Relaxed structures from a DFT study of the 180° domain wall on (10-10) in wurtzite Zn0.750Cd0.250O

They can include metastable forms and reference structures, such as a clean host or a free molecule. Learned potentials proposed many of the starting structures, and made any amorphous part.

The alloy with the wall at one place (27 Cd, 108 O and 81 Zn atoms), relaxed in r2SCAN+rVV10:
216
Lattice="10.6064 0 0 0 9.9601 0 -0.0489 1.6208 25.9749" pbc="T T T"
O 2.977 2.603 0.884
O 8.332 2.584 0.938
O 2.956 8.837 0.895
O 8.178 8.85 0.884
Zn 5.001 2.469 0.982
Zn 10.346 2.48 1.039
Cd 10.428 8.922 1.038
Zn 5.022 8.956 0.969
Zn 5.079 5.736 1.058
Zn 10.41 5.707 1.073
O 3.091 5.737 1.161
O 8.409 5.764 1.151
O 5.47 0.737 1.753
Cd 2.382 0.757 1.809
Cd 7.686 0.74 1.865
Zn 2.361 4.117 1.927
O 5.695 4.06 1.924
Zn 7.686 4.131 1.924
O 0.173 0.858 2.017
O 0.391 4.069 1.962
Zn 2.454 7.336 2.047
O 5.662 7.379 1.969
Zn 7.656 7.354 2.007
O 0.485 7.2 2.133
Zn 10.327 4.119 3.825
O 3.051 4.201 3.757
Zn 5.016 4.155 3.801
O 8.358 4.218 3.772
Zn 5.016 7.302 3.846
O 2.884 0.573 3.897
Cd 5.059 0.685 3.892
Zn 10.309 0.707 3.918
O 8.369 7.345 3.865
Zn 10.335 7.308 3.942
O 3.035 7.377 3.939
O 8.332 0.591 3.954
O 0.204 2.433 4.706
O 5.83 8.824 4.724
Cd 7.668 2.461 4.835
Zn 2.375 5.717 4.791
O 5.704 5.713 4.8
Zn 7.684 5.748 4.798
Zn 2.261 8.968 4.827
Cd 2.416 2.444 4.853
O 5.452 2.58 4.882
O 0.387 5.684 4.877
Zn 7.776 8.926 4.868
O 0.273 8.992 4.853
O 3.125 5.542 6.609
Zn 5.099 5.643 6.688
O 8.301 5.671 6.683
Zn 10.281 5.71 6.727
Cd 5.08 8.951 6.746
Zn 10.256 8.99 6.746
O 2.913 9.129 6.663
Zn 5.009 2.475 6.801
O 8.256 8.992 6.799
O 3.019 2.355 6.95
O 8.254 2.446 6.905
Cd 10.418 2.443 6.85
O 5.777 0.861 7.583
Cd 2.328 7.282 7.648
O 0.368 0.545 7.747
Zn 2.334 0.686 7.729
Zn 7.735 0.742 7.687
Zn 2.449 4.069 7.724
O 5.688 4.076 7.721
Zn 7.66 4.103 7.73
Zn 7.721 7.284 7.69
O 0.149 7.353 7.711
O 0.484 4.281 7.804
O 5.733 7.161 7.789
O 8.42 0.873 9.53
O 3.142 3.965 9.545
O 2.793 0.689 9.648
Cd 4.972 0.73 9.595
Zn 10.399 0.704 9.618
Zn 5.106 4.087 9.604
O 8.341 4.07 9.578
Zn 10.314 4.125 9.613
O 8.333 7.194 9.552
Zn 5.079 7.307 9.644
Zn 10.299 7.333 9.63
O 3.113 7.481 9.651
O 0.407 2.433 10.37
Zn 2.379 2.421 10.477
Zn 7.717 2.438 10.486
O 5.752 2.503 10.556
Zn 7.67 5.642 10.557
O 0.261 5.728 10.622
O 5.672 5.695 10.608
O 5.627 8.904 10.63
O 0.279 8.986 10.607
Zn 2.291 8.996 10.577
Cd 7.797 9.038 10.564
Cd 2.44 5.682 10.667
O 3.083 2.566 12.323
Zn 5.086 2.439 12.389
O 8.155 2.363 12.405
O 8.4 5.552 12.379
O 3.016 8.895 12.395
Cd 10.33 2.381 12.451
Zn 5.048 5.725 12.491
Zn 10.358 5.724 12.529
Zn 4.99 9.009 12.467
Zn 10.381 8.995 12.551
O 8.418 9.171 12.636
O 3.088 5.71 12.744
O 5.766 4.065 13.233
Zn 2.367 4.033 13.442
Zn 7.725 4.008 13.376
O 5.541 7.393 13.414
Cd 2.535 10.738 13.441
O 5.562 10.709 13.399
Zn 7.591 10.754 13.429
O 0.405 4.157 13.526
O 0.373 7.35 13.475
Cd 7.709 7.298 13.462
Zn 2.365 7.386 13.461
O 0.371 10.574 13.519
O 8.384 10.869 15.235
O 2.942 3.814 15.298
Cd 5.119 3.939 15.282
O 8.32 4.022 15.274
O 3.011 7.547 15.316
Zn 4.994 7.457 15.299
Zn 5.036 10.662 15.347
Zn 10.335 4.039 15.394
Zn 10.461 7.337 15.415
Zn 10.357 10.689 15.366
O 8.506 7.2 15.473
O 3.071 10.693 15.547
O 5.7 5.843 16.115
O 0.305 2.373 16.3
Zn 7.76 2.424 16.279
Zn 7.733 5.622 16.261
O 0.325 5.661 16.311
Cd 2.567 5.682 16.296
O 0.333 9.046 16.306
O 5.547 9.038 16.265
Cd 7.799 9.065 16.257
O 5.748 2.196 16.355
Zn 2.343 2.326 16.364
Zn 2.406 9.068 16.355
O 7.708 2.451 18.23
O 7.709 5.498 18.201
Zn 5.512 9.098 18.232
Zn 5.699 2.258 18.315
Zn 0.355 2.362 18.283
O 2.38 2.361 18.33
Zn 0.406 5.636 18.263
Cd 5.475 5.629 18.274
O 2.436 9.043 18.33
Zn 0.424 9.052 18.29
O 7.495 9.038 18.385
O 2.455 5.634 18.49
O 10.3 4.015 19.084
O 10.525 7.345 19.07
O 4.901 7.503 19.127
Zn 8.32 3.989 19.23
Cd 8.339 7.268 19.209
O 5.012 3.791 19.299
Zn 3.04 3.927 19.296
Zn 2.946 7.386 19.261
Zn 2.999 10.697 19.257
O 4.995 10.675 19.3
O 10.548 10.675 19.278
Cd 8.37 10.712 19.368
Zn 5.702 3.903 21.149
O 7.719 3.974 21.136
Cd 0.353 3.972 21.164
O 2.518 3.95 21.182
Cd 0.372 7.358 21.212
O 2.576 7.363 21.208
Cd 5.654 7.437 21.158
Zn 0.424 10.694 21.224
O 2.396 10.718 21.156
Zn 5.595 10.71 21.199
O 7.847 7.341 21.348
O 7.556 10.708 21.366
O 5.004 5.529 21.956
Zn 3.045 5.63 22.044
Zn 8.303 5.598 22.125
Zn 3.002 9.081 22.086
O 10.231 2.23 22.213
Zn 3.068 2.34 22.163
O 5.043 2.363 22.188
Zn 8.263 2.369 22.209
Zn 8.3 9.078 22.157
O 4.951 9.176 22.233
O 10.266 9.155 22.169
O 10.257 5.658 22.317
O 2.358 5.556 23.896
O 2.273 9.172 23.897
O 2.332 2.345 24.018
O 7.766 5.529 23.99
Cd 5.586 5.67 24.044
Zn 0.312 9.053 24.026
O 7.59 9.136 23.972
Zn 5.662 2.332 24.079
Zn 0.346 2.35 24.055
O 7.647 2.397 24.091
Zn 0.37 5.636 24.134
Zn 5.625 9.099 24.076
Zn 2.95 3.985 24.896
Zn 2.986 10.676 24.901
Zn 8.252 10.691 24.919
O 10.262 10.677 24.862
O 4.949 3.871 25.013
Zn 8.368 3.982 24.963
O 10.406 3.981 25.026
Cd 2.811 7.388 24.99
Cd 8.269 7.371 24.97
O 4.992 10.696 24.983
O 0.011 7.369 25.063
O 5.132 7.502 25.081
